Relaxed surfaces of LaPd2B2C (I4/mmm)

Miller indices refer to the conventional cell with roughly a = 4.0 Å, c = 10.4 Å. A slab's termination, or an adsorbate's site, needn't be the most stable one. Unless it was free, the lattice is the bulk crystal's, which may come from another functional.

A (112) slab (10 B, 5 C, 5 La and 10 Pd atoms), relaxed in r2SCAN:
30
Lattice="5.6048 0 0 0 5.8528 0 0 0 26.8942" pbc="T T F"
B 0 3.189 8.079
La 2.802 4.516 8.507
C 0 4.553 8.517
Pd 1.366 1.621 8.605
Pd 4.239 1.621 8.605
B 0 5.85 9.216
B 2.802 1.921 10.172
Pd 1.402 0.216 11
Pd 4.203 0.216 11
La 0 3.175 11.003
C 2.802 3.175 10.967
B 2.802 4.467 11.664
B 0 0.536 12.731
C 0 1.827 13.447
La 2.802 1.827 13.447
Pd 1.405 4.754 13.447
Pd 4.2 4.754 13.447
B 0 3.118 14.163
B 2.802 5.04 15.23
La 0 0.48 15.891
C 2.802 0.48 15.927
Pd 1.402 3.439 15.895
Pd 4.203 3.439 15.895
B 2.802 1.734 16.723
B 0 3.658 17.678
Pd 1.366 2.034 18.289
Pd 4.239 2.034 18.289
C 0 4.955 18.377
La 2.802 4.992 18.387
B 0 0.466 18.815

A (110) slab (20 B, 10 C, 10 La and 20 Pd atoms), relaxed in r2SCAN:
60
Lattice="5.6048 0 0 0 10.2766 0 0 0 29.652" pbc="T T F"
Pd 1.401 2.569 7.893
Pd 4.204 2.569 7.893
B 2.802 1.501 9.102
B 0 3.637 9.102
C 2.802 0.025 9.198
C 0 5.113 9.198
La 2.802 5.15 9.206
La 0 10.265 9.206
B 0 6.507 9.512
B 2.802 8.908 9.512
Pd 1.401 2.569 10.638
Pd 4.204 2.569 10.638
Pd 1.401 7.707 10.583
Pd 4.204 7.707 10.583
C 0 0.007 11.984
B 0 1.484 11.986
B 2.802 3.655 11.986
C 2.802 5.131 11.984
B 2.802 6.608 12.026
B 0 8.807 12.026
La 2.802 0.05 12.051
La 0 5.089 12.051
Pd 1.401 2.569 13.441
Pd 4.204 2.569 13.441
Pd 1.401 7.707 13.415
Pd 4.204 7.707 13.415
La 0 0 14.826
C 2.802 0 14.826
B 2.802 1.477 14.832
B 0 3.662 14.832
C 0 5.138 14.826
La 2.802 5.138 14.826
B 0 6.615 14.82
B 2.802 8.8 14.82
Pd 1.401 2.569 16.237
Pd 4.204 2.569 16.237
Pd 1.401 7.707 16.211
Pd 4.204 7.707 16.211
B 0 1.47 17.626
B 2.802 3.668 17.626
La 0 5.188 17.601
La 2.802 10.227 17.601
C 2.802 5.145 17.668
B 2.802 6.622 17.666
B 0 8.793 17.666
C 0 10.27 17.668
Pd 1.401 7.707 19.014
Pd 4.204 7.707 19.014
Pd 1.401 2.569 19.069
Pd 4.204 2.569 19.069
B 2.802 1.369 20.14
B 0 3.769 20.14
La 0 0.012 20.446
La 2.802 5.127 20.446
C 0 5.163 20.454
B 0 6.64 20.55
B 2.802 8.775 20.55
C 2.802 10.252 20.454
Pd 1.401 7.707 21.759
Pd 4.204 7.707 21.759

A (213) slab (28 B, 14 C, 14 La and 28 Pd atoms), relaxed in r2SCAN:
84
Lattice="8.8619 0 0 -1.7724 11.5707 0 0 0 26.6591" pbc="T T F"
La -1.53 11.533 8.033
B 2.525 1.712 8.24
B 1.853 7.522 8.227
Pd 0.906 3.04 8.413
Pd 0.078 8.776 8.468
C 1.888 6.166 8.636
C 2.647 0.331 8.655
Pd 2.711 9.265 9.043
Pd 3.541 3.455 9.052
B 1.836 4.852 9.286
La 4.504 6.562 9.347
B 0.945 10.564 9.301
La 5.228 0.787 9.425
B 7.994 2.467 9.458
B 7.082 8.333 9.552
Pd 5.387 9.631 9.834
Pd 6.307 3.835 9.851
C 7.942 1.16 10.129
C 7.063 7.02 10.186
Pd 0.021 4.428 10.579
Pd -0.877 10.119 10.654
B 7.07 5.701 10.833
B 6.175 11.444 10.847
B 4.515 3.3 10.949
La 1.764 1.659 11.022
La 0.876 7.369 10.952
B 3.585 9.101 10.986
Pd 2.688 4.74 11.367
Pd 1.784 10.51 11.388
C 4.45 2.027 11.724
C 3.57 7.812 11.722
Pd 5.321 5.157 12.13
Pd 4.436 10.92 12.152
B 4.446 0.728 12.407
B 3.566 6.516 12.41
La 7.089 2.457 12.522
B 0.875 4.181 12.611
La 6.184 8.213 12.574
B 0.027 9.922 12.684
Pd 7.082 11.329 12.94
Pd 7.957 5.543 12.951
C 0.871 2.872 13.297
C 0.016 8.615 13.363
Pd 2.667 0.158 13.719
Pd 1.791 5.944 13.708
B 0.859 1.564 13.976
B 0.011 7.306 14.048
La 3.564 3.274 14.085
La 2.659 9.03 14.137
B 6.182 4.971 14.25
B 5.302 10.759 14.252
Pd 5.313 0.567 14.507
Pd 4.427 6.33 14.529
C 6.178 3.674 14.937
C 5.298 9.46 14.935
Pd 7.964 0.977 15.271
Pd 7.06 6.747 15.293
La -0.878 9.827 15.637
B 6.163 2.386 15.673
La 0.01 4.118 15.707
B 5.233 8.187 15.71
B 3.573 0.042 15.812
B 2.678 5.785 15.826
Pd 1.763 1.368 16.005
Pd 0.865 7.058 16.08
C 2.685 4.467 16.473
C 1.806 10.326 16.53
Pd 4.361 1.856 16.825
Pd 3.441 7.652 16.808
B 2.667 3.154 17.107
B 1.754 9.02 17.201
La 4.521 10.7 17.234
La 5.244 4.925 17.312
B -0.059 0.923 17.358
B -0.95 6.634 17.373
Pd 7.037 2.221 17.616
Pd 6.207 8.031 17.607
C 7.86 5.321 18.023
C 7.101 11.156 18.004
Pd 0.808 2.711 18.192
Pd -0.02 8.447 18.246
B 7.896 3.965 18.432
B 7.223 9.774 18.419
La 0.643 11.524 18.626
